Relaxed structures: HfTaSe

In HfTaSe, one Ta atom in 8 was replaced by Nb, Mo or W. All runs used one cell of 24 atoms, in which the atoms and the lattice relaxed.

HfTaSe (P4/nmm), relaxed in r2SCAN+D3(BJ)-ATM:
{"group": "P4/nmm", "origin": 2, "cell": {"a": 3.482, "c": 9.887}, "sites": [["Hf", "2c", 0.25, 0.25, 0.2507], ["Se", "2c", 0.25, 0.25, 0.639], ["Ta", "2c", 0.25, 0.25, 0.9268]]}

HfTaSe (P4/nmm), relaxed in HSE06+D3(BJ):
{"group": "P4/nmm", "origin": 2, "cell": {"a": 3.456, "c": 9.285}, "sites": [["Hf", "2c", 0.25, 0.25, 0.2664], ["Se", "2c", 0.25, 0.25, 0.622], ["Ta", "2c", 0.25, 0.25, 0.9236]]}

Nb substituting for Ta in HfTaSe (P4/nmm), 1 in 8, relaxed in r2SCAN+D3(BJ):
{"group": "I4mm", "cell": {"a": 6.959, "c": 19.574}, "sites": [["Hf", "2a", 0, 0, 0.1265], ["Hf", "2a", 0, 0, 0.6277], ["Hf", "4b", 0, 0.5, 0.1265], ["Hf", "8c", 0.2495, 0.2495, 0.3735], ["Nb", "2a", 0, 0, 0.4622], ["Se", "2a", 0, 0, 0.3171], ["Se", "2a", 0, 0, 0.8184], ["Se", "4b", 0, 0.5, 0.3181], ["Se", "8c", 0.2499, 0.2499, 0.1819], ["Ta", "2a", 0, 0, 0.9636], ["Ta", "4b", 0, 0.5, 0.4632], ["Ta", "8c", 0.2495, 0.2495, 0.5368]]}

Nb substituting for Ta in HfTaSe (P4/nmm), 1 in 8, relaxed in rVV10:
{"group": "I4mm", "cell": {"a": 7.039, "c": 20.08}, "sites": [["Hf", "2a", 0, 0, 0.1239], ["Hf", "2a", 0, 0, 0.6252], ["Hf", "4b", 0, 0.5, 0.124], ["Hf", "8c", 0.2496, 0.2496, 0.376], ["Nb", "2a", 0, 0, 0.4626], ["Se", "2a", 0, 0, 0.3179], ["Se", "2a", 0, 0, 0.8189], ["Se", "4b", 0, 0.5, 0.3186], ["Se", "8c", 0.2498, 0.2498, 0.1814], ["Ta", "2a", 0, 0, 0.9638], ["Ta", "4b", 0, 0.5, 0.4636], ["Ta", "8c", 0.2494, 0.2494, 0.5365]]}

Nb substituting for Ta in HfTaSe (P4/nmm), 1 in 8, relaxed in r2SCAN+D3(BJ)-ATM:
{"group": "I4mm", "cell": {"a": 6.965, "c": 19.778}, "sites": [["Hf", "2a", 0, 0, 0.1252], ["Hf", "2a", 0, 0, 0.6264], ["Hf", "4b", 0, 0.5, 0.1252], ["Hf", "8c", 0.2495, 0.2495, 0.3748], ["Nb", "2a", 0, 0, 0.4625], ["Se", "2a", 0, 0, 0.3185], ["Se", "2a", 0, 0, 0.82], ["Se", "4b", 0, 0.5, 0.3196], ["Se", "8c", 0.2499, 0.2499, 0.1804], ["Ta", "2a", 0, 0, 0.9639], ["Ta", "4b", 0, 0.5, 0.4635], ["Ta", "8c", 0.2495, 0.2495, 0.5365]]}

Nb substituting for Ta in HfTaSe (P4/nmm), 1 in 8, relaxed in HSE06+D3(BJ):
{"group": "I4mm", "cell": {"a": 6.914, "c": 18.563}, "sites": [["Hf", "2a", 0, 0, 0.1332], ["Hf", "2a", 0, 0, 0.6342], ["Hf", "4b", 0, 0.5, 0.1331], ["Hf", "8c", 0.2495, 0.2495, 0.3671], ["Nb", "2a", 0, 0, 0.461], ["Se", "2a", 0, 0, 0.3102], ["Se", "2a", 0, 0, 0.8113], ["Se", "4b", 0, 0.5, 0.311], ["Se", "8c", 0.2499, 0.2499, 0.1889], ["Ta", "2a", 0, 0, 0.9622], ["Ta", "4b", 0, 0.5, 0.4619], ["Ta", "8c", 0.2492, 0.2492, 0.538]]}

Mo substituting for Ta in HfTaSe (P4/nmm), 1 in 8, relaxed in r2SCAN+D3(BJ):
{"group": "I4mm", "cell": {"a": 6.933, "c": 19.668}, "sites": [["Hf", "2a", 0, 0, 0.1245], ["Hf", "2a", 0, 0, 0.6271], ["Hf", "4b", 0, 0.5, 0.1255], ["Hf", "8c", 0.2482, 0.2482, 0.3753], ["Mo", "2a", 0, 0, 0.4613], ["Se", "2a", 0, 0, 0.3183], ["Se", "2a", 0, 0, 0.8201], ["Se", "4b", 0, 0.5, 0.3185], ["Se", "8c", 0.2495, 0.2495, 0.1811], ["Ta", "2a", 0, 0, 0.9644], ["Ta", "4b", 0, 0.5, 0.463], ["Ta", "8c", 0.2455, 0.2455, 0.5362]]}

Mo substituting for Ta in HfTaSe (P4/nmm), 1 in 8, relaxed in rVV10:
{"group": "I4mm", "cell": {"a": 7.013, "c": 20.143}, "sites": [["Hf", "2a", 0, 0, 0.1225], ["Hf", "2a", 0, 0, 0.625], ["Hf", "4b", 0, 0.5, 0.1235], ["Hf", "8c", 0.2482, 0.2482, 0.3773], ["Mo", "2a", 0, 0, 0.4618], ["Se", "2a", 0, 0, 0.3186], ["Se", "2a", 0, 0, 0.8202], ["Se", "4b", 0, 0.5, 0.3187], ["Se", "8c", 0.2495, 0.2495, 0.1809], ["Ta", "2a", 0, 0, 0.9643], ["Ta", "4b", 0, 0.5, 0.4632], ["Ta", "8c", 0.2457, 0.2457, 0.536]]}

Mo substituting for Ta in HfTaSe (P4/nmm), 1 in 8, relaxed in r2SCAN+D3(BJ)-ATM:
{"group": "I4mm", "cell": {"a": 6.94, "c": 19.857}, "sites": [["Hf", "2a", 0, 0, 0.1235], ["Hf", "2a", 0, 0, 0.626], ["Hf", "4b", 0, 0.5, 0.1244], ["Hf", "8c", 0.2481, 0.2481, 0.3764], ["Mo", "2a", 0, 0, 0.4616], ["Se", "2a", 0, 0, 0.3197], ["Se", "2a", 0, 0, 0.8215], ["Se", "4b", 0, 0.5, 0.3199], ["Se", "8c", 0.2495, 0.2495, 0.1797], ["Ta", "2a", 0, 0, 0.9646], ["Ta", "4b", 0, 0.5, 0.4632], ["Ta", "8c", 0.2454, 0.2454, 0.536]]}

Mo substituting for Ta in HfTaSe (P4/nmm), 1 in 8, relaxed in HSE06+D3(BJ):
{"group": "I4mm", "cell": {"a": 6.891, "c": 18.637}, "sites": [["Hf", "2a", 0, 0, 0.1311], ["Hf", "2a", 0, 0, 0.6343], ["Hf", "4b", 0, 0.5, 0.1322], ["Hf", "8c", 0.2482, 0.2482, 0.3692], ["Mo", "2a", 0, 0, 0.4599], ["Se", "2a", 0, 0, 0.3114], ["Se", "2a", 0, 0, 0.8126], ["Se", "4b", 0, 0.5, 0.3111], ["Se", "8c", 0.2495, 0.2495, 0.1879], ["Ta", "2a", 0, 0, 0.9631], ["Ta", "4b", 0, 0.5, 0.4617], ["Ta", "8c", 0.2453, 0.2453, 0.5372]]}

W substituting for Ta in HfTaSe (P4/nmm), 1 in 8, relaxed in r2SCAN+D3(BJ):
{"group": "I4mm", "cell": {"a": 6.93, "c": 19.685}, "sites": [["Hf", "2a", 0, 0, 0.1245], ["Hf", "2a", 0, 0, 0.6264], ["Hf", "4b", 0, 0.5, 0.1256], ["Hf", "8c", 0.2484, 0.2484, 0.3752], ["Se", "2a", 0, 0, 0.3186], ["Se", "2a", 0, 0, 0.8199], ["Se", "4b", 0, 0.5, 0.3185], ["Se", "8c", 0.2495, 0.2495, 0.1811], ["Ta", "2a", 0, 0, 0.964], ["Ta", "4b", 0, 0.5, 0.4629], ["Ta", "8c", 0.2457, 0.2457, 0.5364], ["W", "2a", 0, 0, 0.462]]}

W substituting for Ta in HfTaSe (P4/nmm), 1 in 8, relaxed in rVV10:
{"group": "I4mm", "cell": {"a": 7.012, "c": 20.147}, "sites": [["Hf", "2a", 0, 0, 0.1227], ["Hf", "2a", 0, 0, 0.6243], ["Hf", "4b", 0, 0.5, 0.1236], ["Hf", "8c", 0.2484, 0.2484, 0.3771], ["Se", "2a", 0, 0, 0.3187], ["Se", "2a", 0, 0, 0.8201], ["Se", "4b", 0, 0.5, 0.3186], ["Se", "8c", 0.2496, 0.2496, 0.1809], ["Ta", "2a", 0, 0, 0.9641], ["Ta", "4b", 0, 0.5, 0.4632], ["Ta", "8c", 0.2461, 0.2461, 0.5361], ["W", "2a", 0, 0, 0.4625]]}

W substituting for Ta in HfTaSe (P4/nmm), 1 in 8, relaxed in r2SCAN+D3(BJ)-ATM:
{"group": "I4mm", "cell": {"a": 6.937, "c": 19.869}, "sites": [["Hf", "2a", 0, 0, 0.1235], ["Hf", "2a", 0, 0, 0.6253], ["Hf", "4b", 0, 0.5, 0.1245], ["Hf", "8c", 0.2484, 0.2484, 0.3763], ["Se", "2a", 0, 0, 0.32], ["Se", "2a", 0, 0, 0.8213], ["Se", "4b", 0, 0.5, 0.3198], ["Se", "8c", 0.2495, 0.2495, 0.1797], ["Ta", "2a", 0, 0, 0.9642], ["Ta", "4b", 0, 0.5, 0.4631], ["Ta", "8c", 0.2457, 0.2457, 0.5361], ["W", "2a", 0, 0, 0.4623]]}

W substituting for Ta in HfTaSe (P4/nmm), 1 in 8, relaxed in HSE06+D3(BJ):
{"group": "I4mm", "cell": {"a": 6.884, "c": 18.68}, "sites": [["Hf", "2a", 0, 0, 0.1307], ["Hf", "2a", 0, 0, 0.6333], ["Hf", "4b", 0, 0.5, 0.1323], ["Hf", "8c", 0.2485, 0.2485, 0.369], ["Se", "2a", 0, 0, 0.3119], ["Se", "2a", 0, 0, 0.8125], ["Se", "4b", 0, 0.5, 0.3112], ["Se", "8c", 0.2494, 0.2494, 0.188], ["Ta", "2a", 0, 0, 0.9626], ["Ta", "4b", 0, 0.5, 0.4616], ["Ta", "8c", 0.2458, 0.2458, 0.5376], ["W", "2a", 0, 0, 0.4607]]}
